Relaxed point defects in Nb2AlB6 (P6/mmm)

Each is one defect in a periodic cell, named by the atoms that it adds and removes. Nearby atoms may have rearranged, and its site needn't be the most stable one. Unless it was free, the lattice is the bulk crystal's, which may come from another functional.

Cu in place of one Nb atom (Al12B72CuNb23), relaxed in PBEsol:
108
Lattice="0 0 10.1214 9.0811 5.243 0 -9.0811 5.243 0" pbc="T T T"
Al -1.512 2.616 0.01
Al 1.511 2.618 0.008
Al -6.058 5.242 0.008
Al -3.026 5.244 0.002
Al 3.028 5.244 0.002
Al 6.061 5.243 0.012
Al 9.079 5.241 0.047
Al -1.511 7.87 0.012
Al 1.51 7.868 0.01
B -1.515 0.874 1.638
B 1.519 0.877 1.629
B -3.02 1.744 1.612
B 3.023 1.745 1.612
B 0 1.751 1.633
B -6.059 3.499 1.612
B -3.028 3.496 1.621
B 0 3.489 1.612
B 3.03 3.497 1.62
B 6.061 3.499 1.612
B -7.565 4.368 1.633
B -4.538 4.368 1.62
B -1.512 4.372 1.62
B 1.514 4.372 1.62
B 4.54 4.368 1.621
B 7.566 4.368 1.64
B -4.537 6.119 1.62
B -1.512 6.115 1.62
B 1.514 6.116 1.621
B 4.54 6.119 1.62
B -3.028 6.99 1.621
B 0.001 6.998 1.612
B 3.03 6.99 1.62
B 0 8.737 1.638
Cu -8.944 5.318 3.327
Nb -4.539 2.622 3.396
Nb -1.506 2.609 3.399
Nb 1.513 2.621 3.399
Nb 4.542 2.623 3.396
Nb -6.055 5.243 3.399
Nb -3.021 5.245 3.399
Nb 0.001 5.244 3.396
Nb 3.032 5.247 3.399
Nb 6.074 5.243 3.398
Nb -1.504 7.882 3.398
Nb 1.506 7.877 3.399
B 7.58 4.377 5.049
B 7.58 6.108 5.049
B -0.001 8.753 5.049
B 1.504 0.868 5.051
B -3.023 1.746 5.063
B -0.001 1.734 5.05
B 3.026 1.747 5.061
B -6.056 3.498 5.062
B -3.026 3.494 5.06
B 0.001 3.492 5.062
B 3.029 3.496 5.061
B 6.058 3.498 5.064
B -7.579 4.375 5.05
B -4.54 4.369 5.061
B -1.511 4.369 5.061
B 1.514 4.37 5.061
B 4.543 4.369 5.061
B -4.539 6.118 5.061
B -1.511 6.118 5.062
B 1.513 6.119 5.06
B 4.543 6.118 5.062
B -3.026 6.993 5.061
B 0 6.995 5.063
B 3.028 6.993 5.061
Nb -0.001 0 6.74
Nb -4.54 2.622 6.724
Nb -1.514 2.625 6.724
Nb 1.515 2.624 6.722
Nb 4.542 2.622 6.724
Nb -6.051 5.243 6.722
Nb -3.027 5.243 6.725
Nb 0.001 5.244 6.724
Nb 3.027 5.243 6.725
Nb 6.051 5.243 6.726
Nb -1.515 7.861 6.726
Nb 1.516 7.862 6.724
B -1.513 0.874 8.517
B 1.514 0.874 8.518
B -3.029 1.75 8.492
B 0.001 1.748 8.517
B 3.031 1.75 8.491
B -6.05 3.494 8.491
B -3.025 3.497 8.501
B 0.001 3.499 8.491
B 3.026 3.497 8.501
B 6.052 3.494 8.493
B -7.567 4.37 8.517
B -4.539 4.371 8.501
B -1.514 4.369 8.501
B 1.516 4.369 8.501
B 4.54 4.371 8.501
B 7.568 4.369 8.518
B -4.54 6.116 8.501
B -1.514 6.118 8.501
B 1.516 6.117 8.501
B 4.541 6.116 8.501
B -3.025 6.99 8.501
B 0.001 6.987 8.492
B 3.027 6.99 8.501
B 0.001 8.739 8.517
Al -4.54 2.621 10.118
Al 4.542 2.622 10.118
Al 0 5.244 10.118

Cu in place of one Al atom (Al11B72CuNb24), relaxed in PBEsol:
108
Lattice="0 0 10.1214 9.0811 5.243 0 -9.0811 5.243 0" pbc="T T T"
Cu 0.475 0.277 0.001
Al -1.48 2.563 0.001
Al 1.532 2.648 0.001
Al 4.559 2.632 0.001
Al -6.023 5.246 0.001
Al -3.008 5.246 0.001
Al 6.149 5.24 0.001
Al -0.002 5.254 0.001
Al 3.039 5.258 0.001
Al -1.469 7.948 0.001
Al 1.48 7.922 0.001
Al 4.549 7.858 0.001
B -0.01 1.751 1.648
B 3.039 1.754 1.631
B -3.028 3.494 1.625
B -0.003 3.496 1.623
B 3.029 3.501 1.627
B 6.044 3.489 1.641
B -4.539 4.367 1.626
B -1.516 4.368 1.624
B 1.513 4.371 1.626
B 4.54 4.371 1.626
B 7.555 4.362 1.637
B -4.535 6.115 1.627
B -1.515 6.116 1.624
B 1.512 6.117 1.625
B 4.539 6.116 1.624
B 7.556 6.11 1.64
B -3.025 6.989 1.626
B -0.002 6.984 1.634
B 3.025 6.989 1.624
B 6.047 6.992 1.634
B -0.012 8.731 1.64
B 3.026 8.736 1.623
B 1.511 9.602 1.647
B 1.536 0.887 1.693
Nb -1.523 2.615 3.4
Nb 1.503 2.614 3.396
Nb 4.533 2.617 3.403
Nb -6.065 5.237 3.396
Nb -3.033 5.239 3.402
Nb -0.007 5.238 3.404
Nb 3.021 5.24 3.402
Nb 6.046 5.239 3.402
Nb 9.069 5.236 3.392
Nb -1.521 7.86 3.402
Nb 1.503 7.86 3.4
Nb 4.533 7.861 3.404
B 1.503 0.868 5.062
B -0.008 1.741 5.062
B 3.016 1.741 5.061
B -3.034 3.492 5.062
B -0.006 3.49 5.062
B 3.018 3.491 5.061
B 6.045 3.49 5.062
B -4.546 4.365 5.062
B -1.52 4.364 5.062
B 1.507 4.367 5.062
B 4.531 4.364 5.062
B 7.559 4.364 5.062
B -4.549 6.111 5.061
B -1.52 6.111 5.062
B 1.508 6.113 5.062
B 4.533 6.114 5.062
B 7.559 6.112 5.062
B -3.036 6.985 5.062
B -0.007 6.985 5.062
B 3.02 6.988 5.062
B 6.046 6.988 5.062
B -0.008 8.733 5.062
B 3.019 8.736 5.062
B 1.504 9.609 5.062
Nb -1.523 2.615 6.723
Nb 1.503 2.614 6.727
Nb 4.533 2.617 6.72
Nb -6.065 5.237 6.727
Nb -3.033 5.239 6.721
Nb -0.007 5.238 6.719
Nb 3.021 5.24 6.721
Nb 6.046 5.239 6.721
Nb 9.069 5.236 6.731
Nb -1.521 7.86 6.721
Nb 1.503 7.86 6.723
Nb 4.533 7.861 6.719
B 1.537 0.887 8.43
B -0.01 1.751 8.475
B 3.039 1.754 8.492
B -3.028 3.494 8.498
B -0.003 3.496 8.5
B 3.029 3.501 8.496
B 6.044 3.489 8.482
B -4.539 4.367 8.497
B -1.516 4.368 8.499
B 1.513 4.371 8.497
B 4.54 4.372 8.497
B 7.555 4.362 8.486
B -4.535 6.115 8.496
B -1.515 6.116 8.499
B 1.512 6.117 8.498
B 4.539 6.116 8.499
B 7.556 6.11 8.483
B -3.025 6.989 8.497
B -0.002 6.984 8.489
B 3.025 6.989 8.499
B 6.047 6.992 8.489
B -0.012 8.731 8.483
B 3.026 8.736 8.5
B 1.511 9.602 8.476

Cu in place of one B atom (Al12B71CuNb24), relaxed in PBEsol:
108
Lattice="0 0 10.1214 9.0811 5.243 0 -9.0811 5.243 0" pbc="T T T"
Al -6.044 5.237 0.002
Al 6.044 5.237 0.002
Al -3.027 5.25 0.006
Al 0 5.254 0.002
Al 3.027 5.25 0.006
Al -4.534 7.861 0.006
Al -1.52 7.861 0.006
Al 1.52 7.861 0.006
Al 4.534 7.861 0.006
Cu 0 1.748 1.493
B -3.034 3.499 1.631
B 3.034 3.499 1.631
B 0 3.666 1.632
B -4.54 4.369 1.631
B -1.536 4.415 1.633
B 1.536 4.415 1.633
B 4.54 4.369 1.631
B -7.42 6.032 1.632
B 7.42 6.032 1.632
B -4.51 6.112 1.639
B -1.525 6.145 1.639
B 1.525 6.145 1.639
B 4.51 6.112 1.639
B -6.003 6.987 1.633
B -3.027 6.991 1.64
B 0 6.991 1.631
B 3.027 6.991 1.64
B 6.003 6.987 1.633
B -3.046 8.714 1.639
B 0 8.73 1.631
B 3.046 8.714 1.639
B -1.542 9.57 1.633
B 1.542 9.57 1.633
Nb -1.541 2.637 3.394
Nb 1.541 2.637 3.394
Nb -6.042 5.236 3.399
Nb -3.025 5.248 3.404
Nb 3.025 5.248 3.404
Nb 6.042 5.236 3.399
Nb 0 5.257 3.399
Nb -4.537 7.86 3.404
Nb -1.519 7.863 3.404
Nb 1.519 7.863 3.404
Nb 4.537 7.86 3.404
Nb 0 10.454 3.394
B -1.514 0.874 5.046
B 1.514 0.874 5.046
B 0 1.748 5.03
B 0 3.495 5.046
B -6.052 3.495 5.066
B -3.028 3.496 5.063
B 3.028 3.496 5.063
B 6.052 3.495 5.066
B -7.565 4.369 5.06
B -4.537 4.367 5.068
B -1.512 4.371 5.06
B 1.512 4.371 5.06
B 4.537 4.367 5.068
B 7.565 4.369 5.06
B -4.54 6.115 5.066
B -1.513 6.118 5.066
B 1.513 6.118 5.066
B 4.54 6.115 5.066
B -6.053 6.988 5.06
B -3.027 6.991 5.066
B 0 6.995 5.068
B 3.027 6.991 5.066
B 6.053 6.988 5.06
B 0 8.737 5.063
Nb -1.516 2.623 6.708
Nb 1.516 2.623 6.708
Nb -6.055 5.244 6.721
Nb -3.027 5.246 6.723
Nb 0 5.242 6.721
Nb 3.027 5.246 6.723
Nb 6.055 5.244 6.721
Nb -4.538 7.863 6.723
Nb -1.516 7.863 6.723
Nb 1.516 7.863 6.723
Nb 4.538 7.863 6.723
Nb 0 10.483 6.708
B 0 1.748 8.48
B -3.029 3.497 8.489
B 0 3.499 8.478
B 3.029 3.497 8.489
B -7.566 4.368 8.499
B -4.541 4.37 8.501
B -1.513 4.371 8.499
B 1.513 4.371 8.499
B 4.541 4.37 8.501
B 7.566 4.368 8.499
B -7.564 6.115 8.478
B -4.54 6.117 8.501
B -1.514 6.117 8.501
B 1.514 6.117 8.501
B 4.54 6.117 8.501
B 7.564 6.115 8.478
B -6.053 6.989 8.499
B -3.027 6.991 8.501
B 0 6.99 8.501
B 3.027 6.991 8.501
B 6.053 6.989 8.499
B -3.027 8.737 8.501
B 0 8.736 8.489
B 3.027 8.737 8.501
Al -1.565 2.651 10.1
Al 1.565 2.651 10.1
Al 0 10.427 10.1
